Relaxed surfaces of ScGa3N4 (Cm)

Miller indices refer to the conventional cell with roughly a = 12.1 Å, b = 3.3 Å, c = 5.7 Å, beta = 118.3°. A slab's termination, or an adsorbate's site, needn't be the most stable one. Unless it was free, the lattice is the bulk crystal's, which may come from another functional.

A (11-1) slab (12 Ga, 16 N and 4 Sc atoms), relaxed in r2SCAN with the first 16 atoms held:
32
Lattice="6.1796 0 0 -2.7245 5.5492 0 0 0 24.373" pbc="T T F"
Ga 4.769 2.83 10.308
N 3.137 3.909 10.278
Ga 0.353 5.545 10.326
N 1.404 0.976 10.356
Ga -0.014 0.03 11.251
N 4.466 1.086 11.253
Sc 1.722 2.765 11.268
N -0.045 3.869 11.267
Ga -0.549 4.213 13.135
N -2.181 5.291 13.105
Ga 3.939 1.378 13.154
N 2.266 2.359 13.184
Ga 0.847 1.412 14.079
N -0.852 2.468 14.081
Sc 2.584 4.148 14.095
N 0.816 5.251 14.094
N -2.181 5.134 7.431
N 2.322 2.481 7.533
Ga 3.806 1.495 7.808
Ga -0.648 4.244 7.779
Sc 0.868 1.352 8.322
Ga 2.629 4.171 8.318
N 0.917 5.21 8.392
N -0.875 2.476 8.45
Ga 3.095 0.019 15.997
N 1.405 1.056 15.977
Ga 4.798 2.685 16.022
N 3.123 3.717 16.122
Ga 1.515 2.857 16.569
N 4.573 0.946 16.77
N -0.028 3.836 16.802
Sc -2.695 5.5 17.067

A (010) slab (21 Ga, 28 N and 7 Sc atoms), relaxed in r2SCAN:
56
Lattice="5.6641 0 0 0.0052 10.4918 0 0 0 24.6899" pbc="T T F"
Sc 0.051 0.05 7.261
N 3.839 5.969 7.333
N 3.801 0.618 7.529
N 5.611 3.254 7.56
N 5.648 8.607 7.603
Ga 5.429 5.1 7.686
Ga 4.019 7.762 7.749
Ga 3.946 2.429 7.816
Sc 2.778 5.277 8.95
N 1.015 0.663 8.969
Ga 2.825 10.452 9.042
Ga 0.96 2.591 9.086
N 2.805 3.196 9.133
N 0.818 5.886 9.086
Ga 0.924 7.853 9.085
N 2.807 8.458 9.103
Sc 5.653 10.49 10.641
N 3.653 0.589 10.725
N 5.622 3.195 10.729
Ga 5.598 5.202 10.725
N 3.79 5.895 10.66
Ga 3.784 7.842 10.746
N 5.658 8.407 10.739
Ga 3.728 2.544 10.764
N 0.956 0.637 12.345
Ga 0.92 2.579 12.345
N 2.796 3.168 12.345
Sc 2.802 5.253 12.345
N 0.813 5.834 12.345
Ga 0.894 7.8 12.345
N 2.792 8.438 12.345
Ga 2.776 10.45 12.345
Ga 3.728 2.544 13.926
Ga 3.784 7.842 13.944
N 3.653 0.589 13.965
N 5.622 3.195 13.961
Ga 5.598 5.202 13.965
N 3.79 5.895 14.03
N 5.658 8.407 13.951
Sc 5.653 10.49 14.048
Ga 0.96 2.591 15.604
N 2.805 3.196 15.557
N 0.818 5.886 15.603
Ga 0.924 7.853 15.605
N 2.807 8.458 15.587
Ga 2.825 10.452 15.648
N 1.015 0.663 15.72
Sc 2.778 5.277 15.74
Ga 3.946 2.429 16.874
Ga 4.019 7.762 16.941
Ga 5.429 5.1 17.003
N 5.611 3.254 17.13
N 5.648 8.607 17.086
N 3.801 0.618 17.16
Sc 0.051 0.05 17.429
N 3.839 5.969 17.357

A (10-1) slab (12 Ga, 16 N and 4 Sc atoms), relaxed in r2SCAN with the first 16 atoms held:
32
Lattice="3.2633 0 0 0 10.4918 0 0 0 24.4351" pbc="T T F"
Ga 1.632 0.028 10.282
N 1.632 2.029 10.285
Sc 1.632 5.245 10.315
N 1.632 7.329 10.313
Ga 0 7.938 11.223
N 0 9.894 11.163
Ga 0 2.631 11.26
N 0 4.569 11.321
N 0 2.082 13.145
Ga 0 5.272 13.114
N 0 7.273 13.117
Sc 0 10.49 13.147
N 1.632 4.646 13.995
Ga 1.632 2.691 14.055
Ga 1.632 7.875 14.093
N 1.632 9.814 14.153
Sc 0 10.451 7.422
N 0 1.892 7.594
N 0 7.274 7.588
Ga 0 5.431 7.687
N 1.632 4.58 8.213
Ga 1.632 2.562 8.32
Ga 1.632 7.884 8.422
N 1.632 9.833 8.446
N 1.632 1.958 15.924
Ga 1.632 0.004 16.039
N 1.632 7.335 16.021
Sc 1.632 5.206 16.108
Ga 0 2.682 16.612
Ga 0 8.17 16.588
N 0 9.965 16.868
N 0 4.445 16.97

A (31-3) slab (21 Ga, 28 N and 7 Sc atoms), relaxed in r2SCAN with the first 24 atoms held:
56
Lattice="7.7127 0 0 0.5785 7.6929 0 0 0 24.8417" pbc="T T F"
N 3.197 2.149 10.718
Ga 4.505 0.695 10.77
N 6.289 1.519 10.8
Ga 4.131 3.869 10.773
Ga 0.966 4.484 10.802
N 2.769 5.335 10.776
Sc 8.284 7.683 10.801
N 7.338 5.884 10.855
Sc 2.063 1.911 12.436
Ga 6.576 2.616 12.405
N 0.647 3.44 12.434
N 5.268 4.07 12.353
Ga 6.202 5.789 12.407
Ga 3.037 6.404 12.437
N 4.84 7.255 12.41
N 1.118 0.112 12.489
Ga 7.694 0.017 14.041
N 6.333 1.483 14.044
Ga 0.934 4.536 14.039
N 7.339 5.991 13.987
Ga 4.53 0.632 14.071
N 3.189 2.033 14.123
Sc 4.135 3.831 14.07
N 2.718 5.36 14.068
Sc 4.191 3.789 7.35
N 3.183 2.088 7.518
N 7.459 5.971 7.498
N 6.315 1.451 7.604
N 2.864 5.225 7.641
Ga 7.501 0.021 7.728
Ga 4.54 0.89 7.838
Ga 1.1 4.747 7.822
N 1.163 0.229 9.043
Ga 2.075 1.967 9.06
N 5.222 3.939 9.144
Sc 6.21 5.725 9.118
Ga 3.048 6.442 9.107
Ga 6.6 2.58 9.167
N 0.689 3.391 9.155
N 4.802 7.274 9.184
N 1.088 0.198 15.668
Ga 2.024 1.896 15.699
Ga 6.621 2.519 15.734
N 0.689 3.376 15.667
Ga 3.01 6.468 15.668
N 4.777 7.265 15.685
N 5.286 3.945 15.824
Sc 6.257 5.79 15.832
Ga 4.549 0.914 17.006
Ga 1.049 4.694 17.04
Ga 3.866 3.783 17.073
N 6.339 1.319 17.203
N 2.805 5.291 17.215
N 3.121 2.071 17.306
N 7.49 5.947 17.428
Sc 0.097 0.028 17.507
